Relaxed structures from a DFT study of the threading mixed (a+c) dislocation in InN (P63mc)

They can include metastable forms and reference structures, such as a clean host or a free molecule. Learned potentials proposed many of the starting structures, and made any amorphous part.

A clean dipole's atoms and cell (168 In and 168 N atoms), relaxed in r2SCAN:
336
Lattice="21.3578 -21.4877 2.6578 21.0352 21.4877 -3.555 0 0 5.722" pbc="T T T"
N 27.633 13.308 -2.328
N 13.481 13.369 -2.182
In 31.154 11.233 -2.123
N 17.073 13.29 -1.973
N 24.146 13.288 -2.045
N 26.017 16.344 -1.988
N 20.638 13.294 -1.93
N 19.034 16.364 -1.789
N 22.568 16.371 -1.825
In 27.657 11.271 -1.675
N 21.165 19.439 -1.571
In 25.954 8.219 -1.453
In 13.434 11.265 -1.548
In 15.238 8.106 -1.378
In 24.139 11.248 -1.382
In 25.938 14.289 -1.416
In 17.003 11.216 -1.325
In 20.588 11.242 -1.268
In 15.279 14.33 -1.339
In 18.854 8.174 -1.214
In 22.418 8.206 -1.239
In 18.863 14.289 -1.211
In 22.423 14.306 -1.238
In 17.242 5.11 -1.069
In 24.354 5.182 -1.112
In 17.262 17.365 -1.054
In 24.344 17.385 -1.117
In 20.834 5.143 -1.009
In 20.825 17.37 -1.038
In 41.086 1.008 -0.802
In 26.5 2.18 -0.846
In 37.563 1.016 -0.728
In 19.531 2.082 -0.676
In 23.022 2.098 -0.735
N 34.402 5.22 -0.747
In 34.009 1.107 -0.64
In 16.057 2.071 -0.617
In 36.181 4.103 -0.33
N 32.789 8.247 -0.277
N 30.456 -1.905 -0.237
In 8.992 0.901 -0.174
N 6.196 5.152 -0.193
In 5.669 1.003 0.022
N 30.964 5.255 -0.041
N 31.067 11.262 0.031
In 27.494 -4.034 0.105
In 2.193 1.022 0.059
In 32.782 4.113 0.11
In 34.594 7.174 0.136
N 8.183 8.167 0.113
N 10.999 1.904 0.169
N 9.919 4.979 0.185
In 4.349 4.111 0.333
N 29.326 8.262 0.275
N 33.087 -4.843 0.414
In 7.95 4.066 0.479
N 11.743 8.091 0.477
N 27.586 11.303 0.483
In 29.467 -7.017 0.574
In 13.447 -4.11 0.587
N 13.486 11.271 0.641
N 27.775 5.148 0.734
In 31.153 7.231 0.694
N 25.901 8.214 0.708
N 25.888 14.353 0.744
N 36.785 -5.055 0.775
In 31.128 -3.818 0.762
N 13.548 4.833 0.788
N 15.265 8.075 0.812
N 24.102 11.267 0.782
N 15.319 14.338 0.841
In 9.887 7.037 0.932
N 22.395 8.196 0.926
N 17.022 11.211 0.855
N 20.575 11.247 0.902
N 22.394 14.34 0.93
In 33.032 -6.989 0.991
N 24.309 5.163 1.048
N 18.858 8.142 0.961
In 29.399 10.268 0.97
N 18.859 14.314 0.964
N 24.307 17.449 1.05
N 39.015 -2.051 1.109
In 11.591 3.827 1.149
N 17.24 5.022 1.119
In 11.673 10.184 1.147
N 17.265 17.414 1.126
N 20.801 17.421 1.136
In 11.859 -7.225 1.179
N 8.439 -5.132 1.224
N 35.471 -1.933 1.158
In 30.476 -0.386 1.246
N 30.14 1.995 1.201
N 20.83 5.1 1.164
In 27.694 13.306 1.237
N 26.421 2.176 1.302
In 29.585 4.158 1.276
In 27.718 7.22 1.268
In 13.456 13.345 1.347
N 41.124 1.04 1.369
N 37.622 1.067 1.443
N 23.02 2.054 1.435
In 13.454 6.977 1.351
In 15.207 10.172 1.444
In 25.911 10.258 1.356
In 34.983 -4.023 1.458
N 34.173 1.391 1.486
N 19.539 2.034 1.497
In 24.179 13.29 1.514
N 28.38 -0.648 1.557
N 16.019 1.925 1.575
In 17.07 7.125 1.64
In 24.196 7.227 1.595
In 18.805 10.212 1.592
In 22.369 10.247 1.565
In 17.059 13.266 1.568
In 20.639 13.284 1.622
In 26.068 16.336 1.577
N 10.742 -1.983 1.662
In 11.051 0.396 1.66
In 20.66 7.178 1.708
In 22.573 16.348 1.729
In 8.425 -7.201 1.766
In 10.25 -4.149 1.755
N 7.024 -2.151 1.773
N 21.711 -1.046 1.829
N 25.175 -1.02 1.768
In 15.447 4.005 1.837
In 26.1 4.229 1.75
N 36.188 4.232 1.829
In 19.027 16.332 1.756
N 3.616 -2.032 1.914
N 18.224 -1.085 1.904
In 37.318 -1.014 1.928
In 40.794 -1.035 1.879
In 19.077 4.104 1.949
In 22.626 4.126 1.913
N 14.782 -1.4 1.95
N 8.951 0.676 1.999
In 21.151 19.41 1.979
In 34.012 -0.658 2.079
In 28.213 1.396 2.133
In 6.773 -4.207 2.245
N 20.372 -4.142 2.192
N 23.941 -4.123 2.169
N 5.711 1.047 2.187
N 2.232 1.057 2.23
In 24.799 1.066 2.197
In 39.403 2.054 2.188
N 16.865 -4.246 2.326
N 27.59 -4.045 2.292
In 21.32 1.033 2.279
In 35.963 2.165 2.305
N 32.654 4.195 2.258
N 34.529 7.206 2.292
N 20.379 -16.321 2.376
N 23.941 -16.31 2.356
N 22.326 -7.191 2.404
In 17.862 0.998 2.351
In 32.299 2.048 2.443
N 16.869 -16.309 2.511
N 22.325 -13.273 2.489
N 25.919 -13.255 2.548
N 20.596 -10.247 2.54
N 24.172 -10.214 2.523
N 18.774 -7.233 2.499
N 25.924 -7.139 2.478
In 27.009 -1.957 2.522
N 31.961 -0.182 2.54
In 14.583 0.651 2.523
N 4.401 4.151 2.515
N 18.771 -13.277 2.583
In 23.488 -2.045 2.614
In 8.816 -1.368 2.593
N 17.043 -10.25 2.729
N 27.78 -10.163 2.675
N 13.325 -4.193 2.737
In 20.006 -2.064 2.671
In 1.898 -1.019 2.736
In 5.396 -1.039 2.654
N 8.049 4.076 2.667
N 15.244 -13.277 2.839
N 15.237 -7.219 2.794
N 29.545 -6.969 2.768
In 16.568 -2.179 2.779
In 34.484 5.128 2.817
N 31.049 7.231 2.849
In 22.171 -5.111 2.947
In 12.905 -2.047 2.906
In 7.547 1.979 2.933
In 18.63 -17.403 3.048
In 22.153 -17.38 2.972
N 31.331 -10.162 2.972
In 18.66 -5.162 3.041
In 25.774 -5.039 3.001
N 31.414 -3.779 2.967
N 12.531 0.179 2.956
In 4.005 2.072 3.001
N 13.532 -10.251 3.094
N 9.963 6.99 3.127
N 29.316 10.246 3.123
In 20.556 -14.313 3.175
In 24.106 -14.292 3.151
In 22.389 -11.235 3.209
In 20.573 -8.193 3.178
In 24.127 -8.144 3.154
N 33.114 -7.003 3.186
In 17.044 -14.322 3.343
In 27.667 -14.314 3.276
In 18.848 -11.252 3.315
In 25.957 -11.199 3.262
In 27.729 -8.068 3.309
N 11.759 -7.229 3.334
In 15.151 -5.137 3.307
In 29.485 -4.836 3.347
In 6.228 5.083 3.344
In 32.896 8.218 3.293
N 11.716 10.171 3.34
In 17.05 -8.202 3.373
N 11.87 3.773 3.354
N 29.42 3.973 3.431
N 27.627 7.148 3.428
In 29.511 -11.245 3.477
In 31.183 5.227 3.534
N 13.524 6.992 3.545
N 25.857 10.23 3.518
In 15.347 -11.271 3.592
In 31.266 -8.069 3.641
N 35.06 -4.005 3.645
In 8.156 8.122 3.644
N 15.24 10.176 3.631
In 9.941 4.856 3.719
N 22.348 10.225 3.73
In 13.596 -8.232 3.779
N 17.097 7.115 3.818
N 24.157 7.161 3.759
In 29.419 8.245 3.848
N 18.813 10.21 3.766
N 8.331 -7.131 3.926
In 33.107 -4.942 3.934
N 10.092 -3.972 3.909
In 31.858 -1.77 3.941
N 26.065 4.086 3.909
N 20.647 7.14 3.879
In 11.86 -11.247 4.029
In 11.855 -5.22 4.018
N 40.761 -0.976 4.05
N 15.509 3.979 4.022
In 11.683 8.075 4.003
N 37.277 -0.964 4.095
N 19.072 4.042 4.128
N 22.598 4.053 4.084
In 10.126 -8.231 4.332
In 36.788 -5.133 4.307
N 33.869 -0.9 4.274
N 28.334 1.122 4.275
In 12.399 1.769 4.349
In 13.559 4.934 4.306
In 27.872 5.188 4.297
N 6.736 -4.068 4.401
N 24.788 0.984 4.371
N 39.33 2.106 4.355
N 17.806 0.937 4.518
N 21.284 0.959 4.45
N 35.827 2.16 4.46
N 32.273 2.313 4.641
N 26.851 -2.163 4.7
In 35.519 -2.077 4.689
In 39.007 -2.089 4.657
N 8.946 -1.106 4.733
N 14.41 0.885 4.717
In 30.123 2.234 4.719
In 8.544 -5.168 4.788
N 19.926 -2.13 4.839
N 23.418 -2.124 4.783
N 5.389 -0.968 4.828
N 16.432 -2.184 4.935
N 1.866 -0.959 4.907
N 22.183 -17.347 5.147
N 22.125 -5.155 5.119
N 12.888 -2.32 5.104
In 28.441 -0.873 5.113
N 7.394 2.174 5.112
N 18.647 -17.36 5.218
N 18.586 -5.193 5.204
N 25.735 -5.117 5.183
In 10.738 -2.222 5.181
N 3.947 2.138 5.172
N 20.558 -14.285 5.344
N 24.13 -14.267 5.325
N 20.538 -8.203 5.343
N 24.117 -8.17 5.329
In 7.11 -2.148 5.348
In 25.134 -0.97 5.324
N 22.385 -11.228 5.379
N 25.979 -11.207 5.442
In 21.666 -1.001 5.381
N 17.026 -14.271 5.504
N 27.718 -14.308 5.456
N 18.821 -11.239 5.479
N 16.989 -8.227 5.535
N 27.748 -8.115 5.497
N 15.07 -5.23 5.468
N 29.458 -4.963 5.535
In 3.621 -2.067 5.468
In 14.617 -1.111 5.542
In 18.159 -1.027 5.454
In 21.858 -19.421 5.678
N 29.559 -11.265 5.667
In 20.343 -4.088 5.741
In 23.891 -4.073 5.711
N 15.287 -11.264 5.75
N 31.319 -8.084 5.837
In 20.428 -16.354 5.93
In 23.973 -16.344 5.903
N 13.493 -8.253 5.932
In 16.849 -4.113 5.886
In 22.344 -13.282 6.041
In 22.311 -7.152 5.955
In 25.879 -7.126 6.023
In 16.947 -16.332 6.073
In 18.819 -13.282 6.142
In 25.918 -13.281 6.09
In 20.611 -10.223 6.097
In 24.162 -10.208 6.071
In 18.781 -7.174 6.058
N 11.776 -11.25 6.182
In 27.746 -10.185 6.21
N 11.63 -5.255 6.166
In 17.088 -10.237 6.29
In 15.314 -13.303 6.402
In 15.293 -7.181 6.358
In 31.281 -10.182 6.501
N 10.026 -8.245 6.48
In 13.608 -10.254 6.661
N 21.802 -19.367 7.848

A clean dipole's atoms and cell (168 In and 168 N atoms), relaxed in r2SCAN:
336
Lattice="21.33 -21.5108 2.5733 20.9941 21.5108 -3.671 0 0 5.7221" pbc="T T T"
N 18.802 13.312 -2.155
N 24.082 10.223 -2.083
N 22.371 13.302 -2.054
N 25.893 13.322 -2.11
N 17.154 16.487 -2.099
N 20.766 16.395 -1.942
N 24.32 16.396 -1.929
In 31.157 8.249 -1.839
In 15.186 11.297 -1.785
In 29.372 11.273 -1.678
N 19.386 19.491 -1.708
N 22.914 19.466 -1.699
In 16.961 8.082 -1.613
In 17.007 14.379 -1.558
In 27.654 8.234 -1.479
In 18.729 11.228 -1.512
In 27.678 14.343 -1.46
In 29.56 5.222 -1.402
In 20.564 8.15 -1.377
In 22.306 11.242 -1.394
In 25.854 11.276 -1.447
In 20.588 14.313 -1.368
In 24.139 8.195 -1.333
In 24.148 14.328 -1.339
In 26.096 5.148 -1.176
In 18.989 17.41 -1.233
In 22.563 17.393 -1.169
In 22.555 5.119 -1.14
In 31.751 2.306 -1.021
In 39.27 1.045 -0.937
In 35.787 1.443 -0.911
In 28.294 2.111 -0.905
In 21.177 20.474 -0.917
In 21.265 2.047 -0.825
In 24.782 2.075 -0.832
In 33.669 -0.569 -0.695
N 12.787 2.05 -0.572
N 36.14 5.249 -0.632
In 23.42 -1.012 -0.455
In 26.932 -0.986 -0.481
In 30.414 -0.917 -0.493
In 37.987 4.185 -0.358
N 7.912 5.165 -0.306
In 14.283 0.604 -0.199
In 29.177 -4.036 -0.099
N 11.563 5.079 -0.126
N 9.89 8.217 -0.078
N 34.822 -4.844 -0.032
In 3.994 1.015 0.044
In 7.507 1.018 0.029
In 11.001 0.952 0.017
In 32.806 -3.916 0.124
N 32.815 5.24 0.127
N 11.726 11.339 0.084
In 18.699 -4.19 0.233
N 13.499 8.119 0.211
In 31.166 -7.074 0.257
In 6.103 4.106 0.28
N 31.07 8.264 0.317
In 9.672 4.077 0.35
N 15.319 4.849 0.422
N 15.239 11.317 0.407
In 34.65 4.316 0.54
In 8.056 7.19 0.487
N 29.313 11.297 0.481
In 34.745 -6.962 0.621
In 13.302 3.945 0.584
N 17.01 8.085 0.582
N 17.05 14.409 0.627
In 11.619 7.116 0.679
N 27.616 8.224 0.681
N 18.759 11.24 0.671
N 25.824 11.289 0.719
N 27.626 14.386 0.705
In 17.101 -7.24 0.826
N 13.578 -5.198 0.767
N 29.5 5.186 0.754
In 32.893 7.269 0.784
N 20.588 8.133 0.803
N 24.136 8.179 0.837
N 22.306 11.249 0.779
N 20.592 14.341 0.81
N 24.123 14.36 0.831
N 11.828 -8.22 0.932
N 37.177 -1.866 0.877
N 18.975 4.988 0.914
In 13.433 10.21 0.903
N 22.576 5.076 1.038
N 26.095 5.111 0.991
In 31.128 10.287 0.995
N 22.536 17.443 1.007
N 18.987 17.462 0.95
In 15.381 -10.275 1.099
In 36.69 -3.965 1.108
N 31.81 2.194 1.14
In 15.195 6.964 1.066
In 15.182 13.403 1.101
In 15.416 -4.262 1.199
N 39.276 1.121 1.239
In 16.942 10.183 1.225
N 8.365 -8.204 1.336
N 35.774 1.497 1.251
N 24.812 2.028 1.344
N 28.329 2.053 1.271
In 29.421 7.247 1.287
In 27.614 10.267 1.326
N 21.139 20.536 1.255
In 13.66 -7.236 1.402
N 10.219 -5.165 1.368
N 17.771 1.847 1.368
N 21.294 1.991 1.352
In 31.287 4.237 1.384
In 18.791 7.098 1.437
In 20.523 10.21 1.433
In 18.772 13.303 1.381
In 25.903 13.318 1.446
In 17.112 16.44 1.427
N 33.624 -0.537 1.451
In 25.926 7.184 1.533
In 24.091 10.24 1.47
In 22.359 13.295 1.493
In 11.889 -10.246 1.591
N 6.821 -5.104 1.637
In 17.189 3.939 1.572
In 22.383 7.159 1.579
In 20.742 16.364 1.598
In 24.307 16.373 1.622
N 12.425 -2.176 1.702
N 23.437 -1.072 1.72
N 26.959 -1.042 1.691
N 30.439 -0.986 1.673
In 39.013 -0.984 1.679
In 27.881 4.122 1.712
N 8.956 -2.027 1.845
N 16.364 -1.565 1.761
N 19.895 -1.158 1.783
In 20.813 4.068 1.786
In 24.377 4.1 1.816
N 37.908 4.285 1.786
In 19.361 19.443 1.837
In 22.888 19.433 1.849
In 10.172 -7.221 1.916
N 5.442 -2.026 1.938
In 35.678 -0.667 1.862
In 12.018 -4.235 1.994
N 25.636 -4.123 2.038
N 14.234 0.571 1.952
N 22.102 -4.152 2.122
N 29.22 -4.095 2.084
In 26.612 1.047 2.127
In 30.162 1.126 2.056
In 33.717 1.689 2.096
In 37.6 2.199 2.114
N 25.658 -16.346 2.233
N 11.024 1.014 2.184
In 19.606 0.952 2.186
In 23.091 1.019 2.162
N 4.016 1.051 2.218
N 7.535 1.061 2.2
N 22.127 -16.346 2.315
N 24.047 -7.199 2.311
N 27.609 -7.175 2.285
In 8.602 -4.099 2.325
N 32.884 -3.975 2.318
N 24.052 -13.303 2.401
N 27.615 -13.285 2.371
N 25.879 -10.242 2.387
N 29.462 -10.209 2.439
N 31.209 -7.101 2.441
N 18.621 -4.302 2.382
In 16.291 0.647 2.361
N 18.666 -16.272 2.534
N 22.337 -10.265 2.505
N 20.525 -7.258 2.522
In 5.107 -4.096 2.468
In 25.236 -2.041 2.507
In 28.755 -2.005 2.506
In 32.296 -1.858 2.471
N 6.129 4.142 2.457
N 9.715 4.129 2.533
N 20.533 -13.281 2.589
In 21.72 -2.073 2.569
In 14.306 -1.625 2.626
In 10.78 -1.093 2.606
N 34.469 4.019 2.609
In 21.804 -20.51 2.66
In 18.213 -2.224 2.669
In 3.702 -1.027 2.734
In 7.233 -1.022 2.687
N 8.082 7.217 2.664
N 18.8 -10.266 2.805
N 34.813 -6.957 2.821
In 27.442 -5.087 2.823
N 13.377 4.01 2.78
In 23.897 -17.424 2.882
In 23.902 -5.119 2.85
In 36.268 5.136 2.949
N 11.663 7.138 2.864
N 32.804 7.208 2.939
In 20.405 -17.431 3.014
In 25.836 -14.333 3.025
N 17.013 -13.277 2.955
In 25.844 -8.178 3.019
N 17.015 -7.229 2.98
In 20.441 -5.183 3.041
In 31.067 -4.987 2.96
In 12.879 1.886 2.964
In 2.276 2.046 3.011
In 9.325 2.038 2.995
In 5.798 2.063 2.982
In 22.313 -14.349 3.131
In 24.13 -11.273 3.127
In 27.668 -11.238 3.085
In 22.337 -8.217 3.146
In 29.409 -8.13 3.068
N 13.475 10.204 3.095
In 31.23 -11.227 3.205
In 7.928 5.132 3.236
N 31.061 10.257 3.152
In 20.619 -11.269 3.336
N 15.3 -10.25 3.254
In 32.99 -8.072 3.302
N 15.225 -4.011 3.274
N 36.73 -3.898 3.307
N 15.254 6.958 3.266
N 15.226 13.402 3.297
In 18.834 -14.31 3.404
In 11.553 5.028 3.403
N 29.355 7.184 3.446
N 16.98 10.169 3.417
N 13.539 -13.24 3.467
In 18.841 -8.231 3.47
In 34.755 -4.85 3.476
N 31.181 4.093 3.54
In 9.87 8.201 3.458
N 27.576 10.244 3.487
N 13.565 -7.184 3.559
In 16.999 -5.171 3.578
N 18.822 7.066 3.621
N 20.54 10.198 3.612
In 11.683 11.334 3.614
In 17.121 -11.273 3.713
N 11.808 -10.212 3.748
In 33.002 5.21 3.696
N 25.889 7.137 3.7
In 13.44 8.101 3.737
N 38.974 -0.914 3.849
N 17.212 3.867 3.769
N 22.376 7.123 3.753
In 15.357 -14.279 3.88
N 27.818 4.042 3.877
In 15.243 4.85 3.929
In 15.377 -8.242 3.972
N 35.621 -0.593 4.022
N 20.799 4.007 3.969
N 24.338 4.033 3.989
N 10.098 -7.165 4.073
N 11.911 -4.105 4.144
In 13.629 -11.238 4.197
N 30.083 1.027 4.235
In 13.753 -5.184 4.337
N 23.041 0.944 4.334
N 26.548 0.966 4.301
N 33.656 1.496 4.253
N 37.625 2.334 4.276
In 37.152 -1.95 4.413
N 19.559 0.877 4.354
In 18.928 5.042 4.441
In 11.914 -8.211 4.499
N 8.534 -4.029 4.487
N 16.233 0.557 4.517
N 5.058 -4.04 4.637
N 21.675 -2.151 4.741
N 25.189 -2.115 4.679
N 28.706 -2.091 4.678
N 32.194 -2.033 4.654
N 21.818 -20.464 4.833
N 18.244 -2.36 4.834
N 14.248 -1.453 4.772
N 10.71 -1.007 4.782
In 8.41 -8.206 4.901
In 10.278 -5.2 4.937
N 3.654 -0.968 4.906
N 7.172 -0.955 4.86
In 17.745 1.928 4.904
N 23.854 -5.172 5.018
N 27.417 -5.132 5
N 23.907 -17.389 5.053
N 20.389 -17.381 5.18
N 25.842 -14.308 5.195
N 25.824 -8.197 5.189
N 29.42 -8.148 5.249
N 20.374 -5.26 5.198
In 6.826 -5.129 5.196
N 31.068 -5.046 5.152
N 2.231 2.103 5.181
N 5.756 2.119 5.154
N 9.284 2.109 5.169
N 22.292 -14.32 5.297
N 24.11 -11.266 5.293
N 27.674 -11.231 5.26
N 22.288 -8.241 5.307
In 12.376 -2.287 5.266
In 16.376 -1.484 5.31
In 19.89 -1.069 5.325
N 31.262 -11.224 5.39
In 8.928 -2.078 5.394
N 20.569 -11.263 5.495
N 33.04 -8.086 5.497
In 5.417 -2.06 5.487
N 18.781 -14.277 5.559
N 18.756 -8.261 5.627
In 25.615 -4.073 5.585
In 20.097 -19.46 5.67
N 16.857 -5.266 5.721
In 22.109 -4.092 5.675
In 25.693 -16.38 5.784
In 27.591 -7.137 5.833
In 22.18 -16.39 5.872
In 27.623 -13.294 5.918
N 17.043 -11.283 5.869
In 25.887 -10.226 5.939
In 24.056 -7.16 5.866
N 15.262 -14.31 6.035
In 24.085 -13.315 5.957
In 29.445 -10.2 5.981
In 18.735 -16.343 6.102
In 22.372 -10.251 6.066
N 15.279 -8.268 6.124
In 20.568 -7.217 6.087
In 20.591 -13.303 6.153
N 13.544 -11.261 6.351
In 18.864 -10.271 6.369
In 17.097 -13.317 6.521
In 13.635 -13.274 7.036
N 20.051 -19.391 7.839
